Relaxed structures: P63/mmc Pt2B(0001) on Fddd TiSi2(111)

12 cells of Pt2B(0001) on 4 of TiSi2(111), with [11-20] along [01-1]; the film is strained by +2.1% and −0.8% in the plane and −0.4% along its normal. The learned potential PET-MAD placed the film on the substrate, for up to three pairs of terminations. DFT then relaxed up to 6 Å on each side of the interface, with the rest of the substrate held and the rest of the film rigid, and the same atoms of each slab alone.

The interface (36 B, 72 Pt, 64 Si and 32 Ti atoms), relaxed in r2SCAN+rVV10:
204
Lattice="-3.557 4.729 0 -11.912 -9.4581 0 0 0 43.2" pbc="T T F"
Si -13.074 -5.489 7.314
Si -8.318 -5.489 7.314
Si -7.118 -0.76 7.314
Si -2.362 -0.76 7.314
Si -11.777 -7.425 7.892
Si -10.578 -2.695 7.892
Si -5.821 -2.695 7.892
Si -4.622 2.034 7.892
Ti -10.65 -5.149 8.236
Ti -9.451 -0.42 8.236
Ti -4.694 -0.42 8.236
Ti -3.495 4.309 8.236
Ti -13.033 -3.191 9.037
Ti -8.276 -3.191 9.037
Ti -7.077 1.538 9.037
Ti -2.32 1.538 9.037
Si -12.987 -5.703 9.648
Si -8.231 -5.703 9.648
Si -7.031 -0.974 9.648
Si -2.275 -0.974 9.648
Si -11.823 -8.519 10.379
Si -10.624 -3.79 10.379
Si -5.867 -3.79 10.379
Si -4.668 0.939 10.379
Si -10.694 -6.29 10.65
Si -9.494 -1.561 10.65
Si -4.738 -1.561 10.65
Si -3.538 3.168 10.65
Si -13.095 -4.315 11.624
Si -8.338 -4.315 11.624
Si -7.139 0.414 11.624
Si -2.382 0.414 11.624
Ti -13.037 -6.876 11.934
Ti -11.838 -2.147 11.934
Ti -7.081 -2.147 11.934
Ti -5.882 2.582 11.934
Ti -10.671 -4.947 12.841
Ti -9.471 -0.218 12.841
Ti -4.715 -0.218 12.841
Ti -3.515 4.511 12.841
Si -10.65 -7.469 13.165
Si -9.451 -2.74 13.165
Si -4.694 -2.74 13.165
Si -3.495 1.989 13.165
Si -13.028 -5.555 14.094
Si -8.272 -5.556 14.094
Si -7.072 -0.826 14.094
Si -2.316 -0.826 14.094
Si -11.891 -3.327 14.375
Si -7.135 -3.327 14.375
Si -5.935 1.402 14.375
Si -1.179 1.402 14.375
Si -10.712 -6.143 15.304
Si -9.513 -1.414 15.304
Si -4.756 -1.414 15.304
Si -3.557 3.315 15.304
Ti -14.249 -3.936 15.628
Ti -9.492 -3.936 15.628
Ti -8.293 0.793 15.628
Ti -3.536 0.793 15.628
Ti -11.884 -2 16.518
Ti -13.09 -6.75 16.55
Ti -7.122 -2.003 16.575
Ti -5.929 2.706 16.57
Si -11.859 -4.559 16.778
Si -7.074 -4.536 16.86
Si -5.888 0.172 16.859
Si -1.133 0.175 16.895
Si -10.713 -7.313 17.783
Si -9.446 -2.604 17.763
Si -4.747 -2.609 17.826
Si -3.51 2.105 17.825
Si -9.557 -5.092 18
Si -14.303 -5.115 18.074
Si -8.349 -0.369 18.138
Si -3.573 -0.4 18.114
Si -11.95 -3.205 18.751
Si -5.936 1.533 18.922
Si -1.183 1.551 19.012
Si -7.129 -3.211 19.067
Ti -10.743 -1.038 19.247
Ti -11.883 -5.675 19.375
Ti -5.921 -0.986 19.433
Ti -4.707 3.719 19.457
Ti -14.285 -3.811 20.228
Ti -9.608 -3.811 20.156
Ti -3.495 0.909 20.253
Ti -8.37 0.879 20.441
Si -9.536 -6.277 20.503
Si -8.327 -1.647 20.566
Si -3.64 -1.622 20.579
Si -14.194 -6.328 20.715
Si -11.939 -3.607 21.041
Si -5.75 1.007 21.189
Si -7.399 -4.358 21.274
Si -1.056 0.818 21.369
Pt -10.521 -1.893 21.909
Pt -2.487 -0.667 22.418
Pt -5.225 -0.733 22.825
Pt -13.059 -6.859 22.887
Pt -9.897 -6.567 22.937
Pt -14.684 -4.484 22.941
Pt -8.023 -1.152 22.942
Pt -4.005 1.994 22.921
Pt -7.07 1.564 22.998
Pt -8.977 -3.919 23.059
Pt -6.197 -3.538 23.066
Pt -11.822 -4.258 23.208
B -4.17 3.774 24.163
B -11.447 -7.621 24.325
B -3.573 -1.368 24.294
B -2.446 1.525 24.306
B -9.213 -2.192 24.432
B -6.403 -1.746 24.361
B -5.308 1.042 24.362
B -13.255 -5.236 24.513
B -10.286 -4.986 24.49
B -12.09 -2.581 24.48
B -8.188 0.56 24.531
B -7.441 -4.51 24.565
Pt -2.187 -0.222 25.326
Pt -10.767 -1.512 25.582
Pt -5.04 -0.602 25.635
Pt -13.023 -6.982 25.653
Pt -10.141 -6.685 25.707
Pt -14.873 -4.614 25.687
Pt -7.895 -1.084 25.721
Pt -6.811 1.772 25.705
Pt -3.987 2.158 25.678
Pt -9.032 -3.87 25.785
Pt -6.119 -3.358 25.768
Pt -11.895 -4.296 25.856
Pt -11.445 -7.762 28.073
Pt -13.224 -5.397 28.073
Pt -10.349 -5.003 28.073
Pt -7.474 -4.609 28.073
Pt -12.127 -2.638 28.073
Pt -9.253 -2.244 28.073
Pt -6.378 -1.85 28.073
Pt -3.504 -1.456 28.073
Pt -8.157 0.514 28.073
Pt -5.282 0.908 28.073
Pt -2.408 1.302 28.073
Pt -4.186 3.667 28.073
B -13.003 -7.081 29.452
B -10.129 -6.687 29.452
B -14.782 -4.717 29.452
B -11.907 -4.323 29.452
B -9.033 -3.929 29.452
B -6.158 -3.535 29.452
B -10.811 -1.564 29.452
B -7.936 -1.17 29.452
B -5.062 -0.776 29.452
B -2.187 -0.382 29.452
B -6.84 1.588 29.452
B -3.966 1.983 29.452
Pt -11.446 -7.763 30.83
Pt -13.224 -5.398 30.83
Pt -10.35 -5.004 30.83
Pt -7.475 -4.61 30.83
Pt -12.128 -2.639 30.83
Pt -9.254 -2.245 30.83
Pt -6.379 -1.851 30.83
Pt -3.504 -1.457 30.83
Pt -8.157 0.513 30.83
Pt -5.283 0.907 30.83
Pt -2.408 1.301 30.83
Pt -4.187 3.666 30.83
Pt -13.003 -7.068 33.188
Pt -10.129 -6.674 33.188
Pt -14.782 -4.703 33.188
Pt -11.907 -4.309 33.188
Pt -9.033 -3.915 33.188
Pt -6.158 -3.521 33.188
Pt -10.811 -1.55 33.188
Pt -7.937 -1.156 33.188
Pt -5.062 -0.762 33.188
Pt -2.188 -0.368 33.188
Pt -6.841 1.602 33.188
Pt -3.966 1.996 33.188
B -11.444 -7.75 34.631
B -13.223 -5.386 34.631
B -10.348 -4.991 34.631
B -7.474 -4.597 34.631
B -12.127 -2.627 34.631
B -9.252 -2.233 34.631
B -6.377 -1.839 34.631
B -3.503 -1.445 34.631
B -8.156 0.526 34.631
B -5.281 0.92 34.631
B -2.407 1.314 34.631
B -4.185 3.678 34.631
Pt -13.005 -7.072 35.957
Pt -10.13 -6.678 35.957
Pt -14.783 -4.708 35.957
Pt -11.909 -4.314 35.957
Pt -9.034 -3.92 35.957
Pt -6.16 -3.526 35.957
Pt -10.813 -1.555 35.957
Pt -7.938 -1.161 35.957
Pt -5.063 -0.767 35.957
Pt -2.189 -0.373 35.957
Pt -6.842 1.598 35.957
Pt -3.967 1.992 35.957

The strained slab of P63/mmc Pt2B(0001) alone (36 B and 72 Pt atoms), relaxed in r2SCAN+rVV10:
108
Lattice="-3.557 4.729 0 -11.912 -9.4581 0 0 0 26.88" pbc="T T F"
Pt -12.98 -6.977 6.917
Pt -10.105 -6.583 6.916
Pt -14.757 -4.612 6.916
Pt -11.883 -4.218 6.916
Pt -9.008 -3.825 6.916
Pt -6.133 -3.429 6.916
Pt -10.787 -1.459 6.916
Pt -7.913 -1.066 6.916
Pt -5.038 -0.67 6.916
Pt -2.163 -0.277 6.917
Pt -6.815 1.694 6.917
Pt -3.941 2.088 6.917
B -11.428 -7.671 8.257
B -13.206 -5.307 8.257
B -10.331 -4.913 8.256
B -7.457 -4.519 8.256
B -12.11 -2.548 8.256
B -9.235 -2.155 8.257
B -6.361 -1.76 8.257
B -3.487 -1.366 8.257
B -8.139 0.604 8.256
B -5.265 0.998 8.257
B -2.391 1.393 8.257
B -4.169 3.757 8.257
Pt -12.982 -6.989 9.709
Pt -10.107 -6.595 9.709
Pt -14.761 -4.625 9.709
Pt -11.886 -4.231 9.709
Pt -9.012 -3.837 9.709
Pt -6.138 -3.444 9.709
Pt -10.79 -1.473 9.709
Pt -7.915 -1.078 9.709
Pt -5.041 -0.684 9.709
Pt -2.167 -0.289 9.709
Pt -6.821 1.68 9.709
Pt -3.946 2.075 9.709
Pt -11.424 -7.682 12.062
Pt -13.203 -5.318 12.062
Pt -10.328 -4.923 12.062
Pt -7.454 -4.529 12.062
Pt -12.107 -2.559 12.062
Pt -9.232 -2.165 12.062
Pt -6.358 -1.771 12.062
Pt -3.483 -1.377 12.062
Pt -8.136 0.594 12.062
Pt -5.261 0.988 12.062
Pt -2.387 1.382 12.062
Pt -4.165 3.746 12.062
B -12.982 -7.002 13.441
B -10.108 -6.608 13.441
B -14.761 -4.637 13.441
B -11.886 -4.243 13.441
B -9.012 -3.849 13.441
B -6.137 -3.455 13.441
B -10.79 -1.485 13.441
B -7.916 -1.091 13.441
B -5.041 -0.696 13.441
B -2.167 -0.302 13.441
B -6.819 1.668 13.441
B -3.945 2.062 13.441
Pt -11.425 -7.683 14.819
Pt -13.203 -5.319 14.819
Pt -10.329 -4.924 14.819
Pt -7.454 -4.53 14.819
Pt -12.107 -2.56 14.819
Pt -9.233 -2.166 14.819
Pt -6.358 -1.772 14.819
Pt -3.484 -1.378 14.819
Pt -8.137 0.593 14.819
Pt -5.262 0.987 14.819
Pt -2.388 1.381 14.819
Pt -4.166 3.745 14.819
Pt -12.983 -6.988 17.178
Pt -10.108 -6.594 17.178
Pt -14.761 -4.624 17.178
Pt -11.886 -4.23 17.178
Pt -9.012 -3.836 17.178
Pt -6.137 -3.441 17.178
Pt -10.79 -1.471 17.178
Pt -7.916 -1.077 17.178
Pt -5.041 -0.683 17.178
Pt -2.167 -0.289 17.178
Pt -6.82 1.682 17.178
Pt -3.945 2.076 17.178
B -11.423 -7.671 18.621
B -13.202 -5.306 18.621
B -10.327 -4.912 18.621
B -7.453 -4.518 18.621
B -12.106 -2.547 18.621
B -9.231 -2.153 18.621
B -6.357 -1.759 18.621
B -3.482 -1.365 18.621
B -8.135 0.605 18.621
B -5.261 0.999 18.621
B -2.386 1.393 18.621
B -4.165 3.758 18.621
Pt -12.984 -6.993 19.946
Pt -10.109 -6.599 19.946
Pt -14.762 -4.628 19.946
Pt -11.888 -4.234 19.946
Pt -9.013 -3.84 19.946
Pt -6.139 -3.446 19.946
Pt -10.792 -1.476 19.946
Pt -7.917 -1.082 19.946
Pt -5.043 -0.687 19.946
Pt -2.168 -0.293 19.946
Pt -6.821 1.677 19.946
Pt -3.946 2.071 19.946
